Relaxed structures: Ti4ZnGe7

One point defect at a time was put into Ti4ZnGe7: Ge-on-Ti antisite (10-fold site); Zn vacancy. The perfect cell has 48 atoms. Its lattice was held, and the atoms relaxed.

Ti4ZnGe7 (I-4m2), relaxed in PBEsol:
{"group": "I-4m2", "cell": {"a": 3.64, "c": 28.121}, "sites": [["Ge", "2a", 0, 0, 0], ["Ge", "2c", 0, 0.5, 0.25], ["Ge", "2d", 0, 0.5, 0.75], ["Ge", "4e", 0, 0, 0.1538], ["Ge", "4f", 0, 0.5, 0.5877], ["Ti", "4e", 0, 0, 0.3227], ["Ti", "4f", 0, 0.5, 0.0763], ["Zn", "2b", 0, 0, 0.5]]}

A neutral Ge-on-Ti antisite (10-fold site) in Ti4ZnGe7 (I-4m2), 48-atom cell, relaxed in r2SCAN:
48
Lattice="-7.313 0 0 0 7.313 0 1.8282 1.8282 -14.254" pbc="T T T"
Zn -5.427 1.827 -14.234
Zn -1.886 1.829 -14.23
Ge -3.659 3.661 -14.21
Ge -3.657 7.309 -14.21
Ge -0.014 5.477 -12.564
Ti 0.003 1.829 -12.09
Ti -3.653 5.485 -12.063
Ti -3.657 1.828 -12.034
Ge -5.502 3.67 -11.629
Ge -1.812 3.663 -11.627
Ge -5.503 7.298 -11.632
Ge -1.809 7.303 -11.628
Ge -3.656 3.631 -9.855
Ge -3.657 7.34 -9.857
Ge 0.001 3.66 -9.832
Ge 0.003 7.312 -9.834
Ti -5.504 1.83 -9.152
Ti -1.808 1.828 -9.152
Ti -5.462 5.485 -9.161
Ti -1.85 5.486 -9.16
Ge -3.658 1.829 -7.107
Ge 0.002 1.828 -7.095
Ge -5.486 3.654 -7.106
Ge -1.826 3.654 -7.11
Ge -3.657 5.485 -7.11
Ge 0.002 5.485 -7.099
Ge -5.485 7.316 -7.106
Ge -1.826 7.316 -7.112
Ti -3.666 3.66 -5.055
Ti -3.649 7.312 -5.061
Ti -0.007 7.311 -5.054
Ti 0.011 3.661 -5.049
Ge -5.485 1.812 -4.356
Ge -1.827 1.842 -4.39
Ge -5.484 5.502 -4.354
Ge -1.829 5.472 -4.388
Ge -1.827 7.313 -2.59
Ge -5.484 3.656 -2.541
Ge -1.828 3.656 -2.537
Ge -5.485 7.313 -2.469
Ti -3.656 1.819 -2.183
Ti 0 1.821 -2.18
Ti -3.655 5.493 -2.179
Ti -0.001 5.492 -2.18
Ge -1.829 1.694 -0.133
Zn -7.257 3.657 -0.131
Zn -3.717 3.655 -0.139
Ge -1.83 5.618 -0.13

A neutral Ge-on-Ti antisite (10-fold site) in Ti4ZnGe7 (I-4m2), 48-atom cell, relaxed in PBEsol:
48
Lattice="-7.2809 0 0 0 7.2809 0 1.8202 1.8202 -14.0603" pbc="T T T"
Zn -1.892 1.822 -14.051
Zn -5.388 9.099 -14.053
Ge -3.642 3.657 -14.029
Ge -3.639 7.265 -14.029
Ge -0.009 5.46 -12.146
Ti -3.642 1.821 -11.88
Ti 0.003 1.82 -11.934
Ti -3.638 5.461 -11.886
Ge -5.46 3.626 -11.535
Ge -1.822 3.621 -11.533
Ge -5.459 7.296 -11.535
Ge -1.822 7.3 -11.533
Ge -3.64 3.625 -9.715
Ge 0 3.626 -9.684
Ge -3.641 7.296 -9.715
Ge 0.001 7.296 -9.683
Ti -5.466 1.82 -9.058
Ti -1.815 1.819 -9.058
Ti -5.449 5.46 -9.065
Ti -1.831 5.461 -9.064
Ge -3.641 1.821 -7.016
Ge 0.001 1.819 -7.013
Ge -5.463 3.638 -7.022
Ge -1.818 3.639 -7.023
Ge -3.641 5.46 -7.024
Ge 0.001 5.461 -7.011
Ge -5.462 7.283 -7.016
Ge -1.818 7.283 -7.025
Ti -3.651 3.644 -4.98
Ti 0.011 3.643 -4.976
Ti -3.631 7.279 -4.981
Ti -0.009 7.279 -4.975
Ge -1.819 1.832 -4.35
Ge -5.461 1.809 -4.319
Ge -1.821 5.45 -4.348
Ge -5.461 5.472 -4.317
Ge -5.461 3.641 -2.48
Ge -1.82 3.64 -2.486
Ge -1.819 7.281 -2.522
Ge -5.461 7.281 -2.44
Ti -3.639 1.822 -2.154
Ti 0 1.823 -2.147
Ti -3.639 5.459 -2.148
Ti -0.001 5.458 -2.149
Ge -1.819 1.684 -0.102
Zn -7.259 3.642 -0.065
Zn -3.663 3.638 -0.071
Ge -1.821 5.596 -0.101

A neutral Zn vacancy in Ti4ZnGe7 (I-4m2), 48-atom cell, relaxed in r2SCAN:
47
Lattice="-7.313 0 0 0 7.313 0 1.8282 1.8282 -14.254" pbc="T T T"
Zn -1.828 1.828 -14.25
Ti -3.627 1.829 -12.084
Ti -0.028 1.829 -12.086
Ti -3.669 5.484 -12.076
Ti 0.013 5.484 -12.076
Ge -5.484 3.631 -11.824
Ge -1.828 3.671 -11.765
Ge -5.484 7.339 -11.825
Ge -1.828 7.298 -11.767
Ge -3.667 3.652 -9.917
Ge 0.011 3.652 -9.917
Ge -3.667 7.318 -9.918
Ge 0.011 7.319 -9.919
Ti -5.484 1.828 -9.181
Ti -1.83 1.829 -9.188
Ti -5.483 5.485 -9.195
Ti -1.829 5.485 -9.201
Ge -3.657 1.829 -7.121
Ge 0 1.829 -7.127
Ge -5.486 3.656 -7.121
Ge -1.828 3.656 -7.127
Ge -3.656 5.484 -7.127
Ge -0.001 5.485 -7.133
Ge -5.485 7.313 -7.127
Ge -1.828 7.314 -7.133
Ti -3.657 3.657 -5.053
Ti 0 3.658 -5.066
Ti -3.657 7.311 -5.059
Ti 0 7.312 -5.073
Ge -5.49 1.817 -4.335
Ge -1.823 1.817 -4.337
Ge -5.49 5.495 -4.336
Ge -1.824 5.496 -4.337
Ge -5.47 3.656 -2.487
Ge -1.842 3.656 -2.489
Ge -5.511 7.313 -2.429
Ge -1.802 7.312 -2.43
Ti -3.656 1.815 -2.178
Ti 0 1.856 -2.168
Ti -3.656 5.497 -2.178
Ti 0 5.456 -2.17
Ge -5.547 1.767 0
Ge -1.768 1.768 0
Zn -3.657 3.657 0
Zn 0 3.657 -0.004
Ge -5.548 5.548 0
Ge -1.767 5.547 0

A neutral Zn vacancy in Ti4ZnGe7 (I-4m2), 48-atom cell, relaxed in PBEsol:
47
Lattice="-7.2809 0 0 0 7.2809 0 1.8202 1.8202 -14.0603" pbc="T T T"
Zn -1.82 1.82 -14.056
Ti -3.61 1.821 -11.898
Ti -0.029 1.821 -11.899
Ti -3.657 5.461 -11.898
Ti 0.017 5.46 -11.897
Ge -5.46 3.611 -11.665
Ge -5.46 7.31 -11.666
Ge -1.82 3.658 -11.629
Ge -1.82 7.263 -11.629
Ge -3.648 3.637 -9.757
Ge 0.008 3.637 -9.757
Ge -3.648 7.285 -9.758
Ge 0.008 7.285 -9.759
Ti -5.459 1.82 -9.069
Ti -1.821 1.821 -9.075
Ti -5.459 5.461 -9.08
Ti -1.821 5.461 -9.086
Ge -3.641 1.821 -7.026
Ge 0 1.82 -7.03
Ge -5.462 3.641 -7.025
Ge -1.82 3.64 -7.03
Ge -3.64 5.46 -7.03
Ge -0.001 5.461 -7.035
Ge -5.46 7.28 -7.03
Ge -1.821 7.282 -7.035
Ti -3.64 3.641 -4.975
Ti -0.001 3.642 -4.986
Ti -3.64 7.279 -4.98
Ti 0 7.28 -4.991
Ge -5.465 1.812 -4.302
Ge -1.817 1.812 -4.303
Ge -5.464 5.468 -4.302
Ge -1.817 5.468 -4.303
Ge -5.442 3.64 -2.431
Ge -1.838 3.64 -2.431
Ge -5.49 7.28 -2.395
Ge -1.791 7.28 -2.396
Ti -3.64 1.803 -2.163
Ti 0 1.849 -2.161
Ti 0 5.431 -2.162
Ti -3.64 5.477 -2.163
Ge -5.54 1.741 0
Ge -1.741 1.741 0
Zn -3.641 3.641 0
Zn 0 3.641 -0.005
Ge -5.541 5.541 0
Ge -1.741 5.54 0
